Relaxed surfaces of CaZnAsSi5 (P-3m1)

Miller indices refer to the conventional cell with roughly a = 3.9 Å, c = 25.0 Å. A slab's termination, or an adsorbate's site, needn't be the most stable one. Unless it was free, the lattice is the bulk crystal's, which may come from another functional.

A (0001) slab (2 As, 2 Ca, 10 Si and 2 Zn atoms), relaxed in r2SCAN:
16
Lattice="3.9213 0 0 -1.9606 3.3959 0 0 0 38.2632" pbc="T T F"
Zn 0 2.264 7.746
As 1.961 1.132 8.261
Ca 0 0 10.226
Si 0 2.264 12.41
Si 0 0 13.292
Si 0 0 15.641
Si 1.961 1.132 16.392
Si 1.961 1.132 18.752
Si 0 2.264 19.511
Si 0 2.264 21.871
Si 0 0 22.622
Si 0 0 24.971
Si 1.961 1.132 25.853
Ca 0 0 28.037
As 0 2.264 30.003
Zn 1.961 1.132 30.517

A (10-10) slab (8 As, 8 Ca, 40 Si and 8 Zn atoms), relaxed in r2SCAN:
64
Lattice="3.9213 0 0 0 25.0067 0 0 0 30.8676" pbc="T T F"
Si 0 6.772 8.341
Si 1.961 3.236 8.487
Ca 1.961 8.928 8.501
Si 1.961 5.542 8.779
As 0 10.958 9.275
Si 0 2.755 9.74
Zn 0 13.295 9.903
Si 0 0.564 10.429
As 1.961 14.459 10.59
Zn 1.961 11.452 10.653
Si 1.961 6.773 10.892
Si 1.961 22.131 10.867
Si 1.961 24.465 11.047
Ca 0 8.978 11.8
Si 0 3.48 12.032
Si 0 5.867 12.017
Ca 0 16.122 11.988
Si 0 21.525 12.043
Si 0 19.278 12.606
Zn 1.961 13.493 12.913
As 1.961 10.859 13.026
Si 1.961 2.76 13.165
Si 1.961 0.396 13.261
Si 1.961 18.223 13.333
Si 0 6.807 14.199
As 0 14.225 14.248
Zn 0 11.643 14.269
Si 0 22.206 14.346
Si 0 24.592 14.33
Si 1.961 5.902 15.272
Ca 1.961 8.995 15.322
Si 1.961 3.547 15.401
Ca 1.961 16.012 15.545
Si 1.961 21.46 15.466
Si 1.961 19.105 15.596
Si 0 0.415 16.537
Si 0 2.8 16.521
As 0 10.782 16.62
Zn 0 13.363 16.598
Si 0 18.2 16.669
Si 1.961 6.784 17.535
Si 1.961 24.611 17.607
Si 1.961 22.247 17.703
As 1.961 14.148 17.841
Zn 1.961 11.513 17.954
Si 0 5.729 18.261
Si 0 3.482 18.824
Si 0 21.526 18.835
Ca 0 8.885 18.88
Si 0 19.14 18.851
Ca 0 16.029 19.067
Si 1.961 0.542 19.82
Si 1.961 2.876 20.001
Si 1.961 18.233 19.976
Zn 1.961 13.555 20.215
As 1.961 10.548 20.278
Si 0 24.442 20.439
Zn 0 11.712 20.964
Si 0 22.252 21.128
As 0 14.048 21.593
Si 1.961 19.465 22.088
Ca 1.961 16.078 22.366
Si 1.961 21.771 22.381
Si 0 18.235 22.526

A (01-13) slab (8 As, 8 Ca, 40 Si and 8 Zn atoms), relaxed in r2SCAN:
64
Lattice="3.9213 0 0 -1.9606 27.0024 0 0 0 27.0915" pbc="T T F"
Si -0.024 25.941 7.887
Zn 0 13.972 8.207
Si -0.001 4.174 8.281
As 1.96 15.37 8.342
Si 0 6.569 8.414
Ca 1.96 9.093 8.355
As 0 11.464 8.379
Si -0.002 21.426 8.643
Si 1.96 2.988 8.874
Ca 0 17.55 9.014
Si 0.002 23.831 9.128
Si 1.958 20.248 9.368
Zn 1.96 12.394 9.469
Si 1.961 0.64 9.656
Si 1.96 6.517 9.84
Si 1.962 23.729 10.437
Si 1.96 4.407 10.788
Zn 1.961 15.4 10.841
Si 0 0.536 11.042
Si 1.96 8.317 11.388
Si 1.96 21.597 11.393
Ca 0 10.77 11.483
As 0 16.602 11.823
As 1.961 12.985 11.862
Si -0.001 4.191 12.047
Si 1.961 25.392 12.053
Ca 1.961 18.746 12.377
Zn 0 14.165 12.747
Si -0.001 21.13 12.713
Si 0 7.953 12.757
Si 0 2.038 12.894
Si 0.001 25.054 13.343
Si -0.001 5.792 13.749
Si 1.961 1.806 14.198
Zn 0 16.681 14.345
Si 0 22.893 14.334
Si 0.001 9.716 14.378
Ca 1.961 12.1 14.715
Si 1.96 5.454 15.039
Si 0.001 26.655 15.044
As 1.96 17.861 15.229
As 0 14.244 15.268
Ca 0 20.076 15.609
Si 1.962 9.249 15.698
Si 1.961 22.529 15.704
Si 1.96 3.308 16.05
Zn 1.961 15.446 16.25
Si 1.961 26.439 16.303
Si 1.959 7.117 16.654
Si 1.961 24.33 17.252
Si 0 3.204 17.436
Zn 1.961 18.452 17.623
Si 1.963 10.598 17.723
Si -0.002 7.015 17.963
Ca 0 13.296 18.077
Si 0.001 0.855 18.217
Si 0.002 9.42 18.449
As 1.961 15.476 18.749
As 0 19.382 18.713
Ca 1.961 21.753 18.737
Si 0 24.277 18.677
Si 0.001 26.672 18.81
Zn 0 16.874 18.885
Si 0.024 4.905 19.204

A (01-13) slab (8 As, 8 Ca, 40 Si and 8 Zn atoms), relaxed in r2SCAN:
64
Lattice="3.9213 0 0 -1.9606 27.0024 0 0 0 27.0915" pbc="T T F"
Si -0.004 25.941 7.867
Si 0 4.147 8.181
Zn 0 13.97 8.201
Ca 1.961 9.097 8.348
As 1.961 15.364 8.34
Si 0 6.561 8.414
As 0 11.463 8.382
Si 0 21.424 8.651
Si 1.96 2.995 8.863
Ca 0 17.55 9.014
Si 0.001 23.834 9.124
Si 1.96 20.241 9.363
Zn 1.961 12.399 9.47
Si 1.961 0.644 9.648
Si 1.961 6.521 9.846
Si 1.961 23.73 10.435
Si 1.961 4.409 10.781
Zn 1.961 15.397 10.84
Si 0 0.535 11.038
Si 1.961 8.321 11.389
Si 1.961 21.597 11.385
Ca 0 10.767 11.484
As 0 16.6 11.821
As 1.961 12.985 11.864
Si 0 4.188 12.045
Si 1.961 25.391 12.053
Ca 1.961 18.746 12.376
Zn 0 14.165 12.749
Si 0 21.129 12.705
Si 0 7.956 12.763
Si 0 2.037 12.893
Si 0 25.055 13.346
Si 0 5.791 13.745
Si 1.961 1.807 14.198
Zn 0 16.681 14.342
Si 0 22.89 14.328
Si 0 9.717 14.386
Ca 1.961 12.1 14.715
Si 1.961 5.455 15.038
Si 0 26.658 15.047
As 1.961 17.861 15.227
As 0 14.246 15.271
Ca 0 20.079 15.607
Si 1.961 9.249 15.706
Si 1.961 22.525 15.703
Si 1.961 3.309 16.053
Zn 1.961 15.449 16.252
Si 1.961 26.437 16.31
Si 1.96 7.116 16.656
Si 1.961 24.325 17.246
Si 0 3.2 17.444
Zn 1.961 18.447 17.622
Si 1.961 10.606 17.729
Si -0.001 7.012 17.968
Ca 0 13.296 18.077
Si 0 0.849 18.228
Si 0 9.422 18.441
As 0 19.383 18.71
Ca 1.961 21.749 18.744
Si 0 24.285 18.678
As 1.961 15.482 18.751
Zn 0 16.876 18.89
Si 0 26.699 18.911
Si 0.004 4.905 19.224

A (10-12) slab (8 As, 8 Ca, 40 Si and 8 Zn atoms), relaxed in r2SCAN:
64
Lattice="3.9213 0 0 0 25.9127 0 0 0 26.8537" pbc="T T F"
As 1.961 10.272 6.949
Si 1.961 2.343 7.526
Ca 0 15.81 7.978
Zn 0 10.337 8.35
Zn 1.961 12.249 8.281
Si 1.961 4.454 8.48
Si 0 5.754 8.48
Si 0 1.552 8.587
Si 0 18.468 8.604
Si 1.961 21.741 8.666
Si 0 25.19 8.71
Ca 1.961 7.933 8.958
Si 1.961 24.011 9.099
As 0 13.303 9.264
Si 0 20.678 9.313
Si 1.961 17.418 9.572
As 0 9.368 10.663
Si 1.961 5.039 10.855
Si 0 1.56 11.01
Ca 1.961 14.651 11.07
Zn 0 11.827 11.31
Si 1.961 24.205 11.47
Si 0 3.859 11.681
Si 0 20.856 11.696
Si 1.961 0.596 11.942
Si 1.961 17.544 11.967
Zn 1.961 9.745 12.077
Si 0 23.14 12.259
Ca 0 6.904 12.364
Si 1.961 19.815 12.546
As 1.961 12.265 12.753
Si 0 16.434 12.809
Si 0 4.138 14.045
As 1.961 8.307 14.1
Si 1.961 0.758 14.308
Ca 0 13.668 14.49
Si 0 23.345 14.595
Zn 1.961 10.827 14.777
Si 1.961 3.028 14.887
Si 1.961 19.976 14.911
Si 0 16.713 15.172
Si 0 25.629 15.157
Si 1.961 22.28 15.383
Zn 0 8.745 15.544
Ca 1.961 5.921 15.783
Si 0 19.012 15.844
Si 1.961 15.533 15.998
As 0 11.204 16.19
Si 1.961 3.154 17.282
Si 0 25.807 17.541
As 0 7.269 17.59
Si 1.961 22.474 17.755
Ca 1.961 12.639 17.895
Si 0 21.295 18.144
Si 0 2.105 18.25
Si 1.961 24.744 18.188
Si 0 19.02 18.267
Si 0 14.818 18.374
Si 1.961 16.118 18.374
Zn 0 10.235 18.504
Zn 1.961 8.323 18.573
Ca 0 4.762 18.875
Si 1.961 18.229 19.328
As 1.961 10.3 19.905

A (01-11) slab (8 As, 8 Ca, 40 Si and 8 Zn atoms), relaxed in r2SCAN:
64
Lattice="3.9213 0 0 -1.9606 25.2363 0 0 0 29.1686" pbc="T T F"
Si 0 7.066 8.213
Ca 1.961 9.272 8.178
Si -0.001 0.058 8.444
As 0 11.351 8.705
Si 1.961 5.927 8.843
Zn 0 13.759 8.981
Si 1.961 3.629 9.137
As 1.961 14.987 9.516
Si 1.961 23.261 9.476
Zn 1.961 12.082 9.997
Si 0 22.159 10.216
Si 0 3.15 10.332
Ca 0 16.885 10.642
Si 0 19.837 10.57
Si 0 0.808 10.72
Si 1.961 7.42 10.79
Ca 0 9.771 11.459
Si 1.961 19.183 11.745
Si 1.961 0.292 11.95
Si 0 6.705 12.04
Zn 1.961 14.38 11.955
Si 0 4.363 12.38
As 1.961 11.774 12.431
Si 0 23.221 12.359
As 0 15.286 13.165
Si 1.961 22.592 13.53
Si 1.961 3.776 13.577
Zn 0 12.738 13.551
Si 1.961 20.284 13.896
Si 1.961 1.449 13.992
Si 0 7.953 14.078
Ca 1.961 17.25 14.177
Ca 1.961 10.271 14.992
Si 0 19.568 15.091
Si 0 0.836 15.176
Si 1.961 7.237 15.273
Si 1.961 4.929 15.639
Zn 0 14.783 15.617
Si 1.961 23.745 15.592
As 0 12.235 16.004
As 1.961 15.747 16.738
Si 0 4.3 16.81
Si 0 23.158 16.789
Si 0 20.816 17.129
Si 0 1.993 17.219
Zn 1.961 13.141 17.214
Si 1.961 8.338 17.424
Ca 0 17.75 17.71
Si 1.961 1.477 18.448
Si 1.96 20.101 18.379
Ca 0 10.636 18.527
Si 0 7.684 18.599
Si 0 24.371 18.836
Si 0 5.362 18.953
Zn 1.961 15.44 19.171
Si 1.961 4.26 19.692
As 1.961 12.534 19.652
Si 1.961 23.892 20.032
Zn 0 13.762 20.187
Si 1.961 21.594 20.326
As 0 16.17 20.463
Si 1.961 2.227 20.725
Ca 1.961 18.249 20.99
Si 0 20.456 20.956

A (10-11) slab (8 As, 8 Ca, 40 Si and 8 Zn atoms), relaxed in r2SCAN with the first 29 atoms held:
64
Lattice="3.9213 0 0 1.9606 25.2363 0 0 0 29.4911" pbc="T T F"
Si 3.921 17.505 11.886
Si 3.921 2.549 12.14
Zn 1.961 10.754 12.112
Si 3.921 4.876 12.456
As 1.961 13.348 12.464
Si 3.921 24.547 12.842
Ca 3.921 7.916 12.868
Si 1.961 1.649 13.16
Si 1.961 21.302 13.544
Ca 3.921 15.036 13.835
Si 1.961 23.641 13.862
As 1.961 9.604 14.24
Si 3.921 18.075 14.248
Zn 1.961 12.197 14.592
Si 3.921 20.403 14.564
Si 3.921 5.446 14.818
Si 1.961 17.048 15.251
Si 1.961 2.092 15.505
Zn 3.921 10.297 15.477
Si 1.961 4.419 15.821
As 3.921 12.891 15.829
Ca 1.961 7.459 16.233
Si 1.961 24.09 16.207
Si 3.921 1.193 16.525
Si 3.921 20.845 16.909
Ca 1.961 14.579 17.2
Si 3.921 23.184 17.227
As 3.921 9.147 17.605
Si 1.961 17.619 17.613
As 1.961 10.702 7.018
Zn 1.961 12.881 8.009
Zn 3.922 11.029 8.432
Si 1.963 2.793 8.633
As 3.922 14.047 8.829
Si 3.926 6.336 9.076
Si 1.965 5.035 9.228
Ca 1.963 8.621 9.241
Si 3.923 2.129 9.776
Si 3.922 21.64 9.988
Si 1.962 25.099 10.125
Ca 1.961 15.463 10.368
Si 3.923 23.911 10.533
As 3.922 10.199 10.799
Zn 3.921 12.786 10.993
Si 1.961 20.984 11.153
Si 1.96 5.959 11.512
Si 1.961 18.712 11.503
Si 1.961 19.971 17.926
Si 1.961 4.955 18.139
Zn 3.921 12.123 18.145
Zn 1.961 10.118 18.576
Si 3.921 16.551 18.569
Si 3.921 1.778 18.85
Si 3.921 4.075 19.277
Ca 3.921 6.814 19.37
Si 3.921 23.78 19.534
As 1.961 12.265 19.6
Si 1.961 0.852 19.699
Si 1.961 22.634 20.011
Si 1.961 20.362 20.292
Ca 3.922 14.19 20.632
Si 3.922 17.5 20.834
Si 1.961 16.241 21.148
Si 3.921 19.728 21.482

A (10-13) slab (8 As, 8 Ca, 40 Si and 8 Zn atoms), relaxed in r2SCAN:
64
Lattice="3.9213 0 0 1.9606 27.0024 0 0 0 27.2168" pbc="T T F"
Ca 1.96 6.455 7.451
Zn 3.921 10.248 7.915
As 3.921 12.523 8.016
Si 1.961 21.195 8.08
As 3.92 8.081 8.754
Si 3.921 0.729 8.875
Si 1.961 4.11 9.006
Si 3.922 20.282 9.016
Si 3.922 18.021 9.134
Si 1.961 16.766 9.162
Si 3.922 24.4 9.176
Si 1.961 23.171 9.317
Si 3.921 26.668 9.518
Si 3.922 2.909 9.624
Ca 1.961 13.885 9.82
Zn 3.921 11.497 10.227
Zn 1.96 8.608 10.302
Ca 3.921 5.664 10.725
As 1.96 10.886 11.466
Si 1.961 16.418 11.527
Si 3.921 19.686 11.455
Si 1.96 23.045 11.702
Si 3.921 26.383 11.905
Si 3.921 2.819 12.05
Si 3.921 15.138 12.074
As 1.96 7.087 12.316
Si 1.961 18.624 12.302
Si 3.921 21.897 12.409
Si 1.96 25.225 12.571
Si 1.96 1.609 12.739
Ca 3.922 12.28 13.339
Zn 1.961 9.391 13.455
Zn 3.921 7.361 13.762
Ca 1.96 4.472 13.878
Si 3.922 15.143 14.478
Si 1.961 18.53 14.645
Si 3.922 21.857 14.808
As 3.921 9.666 14.901
Si 1.961 25.131 14.915
Si 1.96 1.615 15.143
Si 1.961 13.934 15.167
Si 3.921 17.372 15.312
Si 1.962 20.71 15.515
Si 3.921 0.334 15.69
As 3.921 5.866 15.751
Si 3.922 24.069 15.762
Ca 1.961 11.089 16.492
Zn 3.922 8.145 16.915
Zn 1.961 5.255 16.99
Ca 3.921 2.867 17.397
Si 1.96 13.844 17.593
Si 3.921 17.086 17.699
Si 1.96 20.583 17.9
Si 3.921 19.355 18.041
Si 3.921 25.734 18.083
Si 1.96 26.988 18.055
Si 3.921 12.642 18.211
Si 3.921 23.473 18.201
Si 1.961 16.023 18.341
As 1.962 8.671 18.463
Si 1.96 22.56 19.137
As 1.961 4.23 19.2
Zn 1.961 6.504 19.302
Ca 3.922 10.297 19.766

A (10-13) slab (8 As, 8 Ca, 40 Si and 8 Zn atoms), relaxed in r2SCAN:
64
Lattice="3.9213 0 0 1.9606 27.0024 0 0 0 27.2168" pbc="T T F"
Ca 1.961 6.709 7.443
Zn 3.921 10.47 8.012
As 3.921 12.738 8.167
Si 1.961 21.541 8.233
Si 3.921 1.073 8.269
As 3.921 8.276 8.783
Si 1.961 0.051 8.94
Si 1.961 4.288 8.896
Si 3.921 20.496 8.946
Si 1.961 16.971 9.325
Si 3.921 18.269 9.387
Si 3.921 24.847 9.406
Si 3.921 3.058 9.465
Si 1.961 23.546 9.453
Ca 1.96 14.059 9.942
Zn 1.961 8.746 10.35
Zn 3.921 11.663 10.357
Ca 3.921 5.765 10.653
As 1.96 10.99 11.566
Si 3.921 19.64 11.556
Si 3.921 26.198 11.574
Si 1.961 16.476 11.684
Si 1.961 22.992 11.721
Si 3.921 2.783 11.851
As 1.961 7.12 12.285
Si 3.921 15.246 12.334
Si 1.961 1.503 12.441
Si 1.961 18.647 12.445
Si 3.921 21.878 12.41
Si 1.961 25.194 12.464
Zn 1.961 9.414 13.482
Ca 3.921 12.366 13.485
Ca 1.961 4.386 13.732
Zn 3.921 7.339 13.734
Si 3.921 15.25 14.775
Si 1.961 18.561 14.753
Si 3.921 21.877 14.807
Si 1.961 25.108 14.772
Si 1.961 1.507 14.883
As 3.921 9.632 14.932
Si 1.961 13.97 15.366
Si 3.921 0.277 15.532
Si 1.961 20.763 15.496
Si 3.921 17.556 15.643
As 3.921 5.762 15.651
Si 3.921 24.115 15.661
Ca 1.961 10.988 16.564
Zn 1.961 5.089 16.86
Zn 3.921 8.006 16.867
Ca 3.921 2.694 17.275
Si 1.961 13.694 17.752
Si 3.921 18.908 17.811
Si 1.961 20.209 17.764
Si 3.921 25.485 17.83
Si 1.961 26.784 17.892
Si 3.921 12.464 18.32
Si 3.921 16.701 18.277
Si 3.921 23.259 18.271
As 1.961 8.476 18.434
Si 1.961 15.679 18.948
As 1.961 4.014 19.05
Si 1.961 22.213 18.984
Zn 1.96 6.282 19.205
Ca 3.921 10.043 19.774
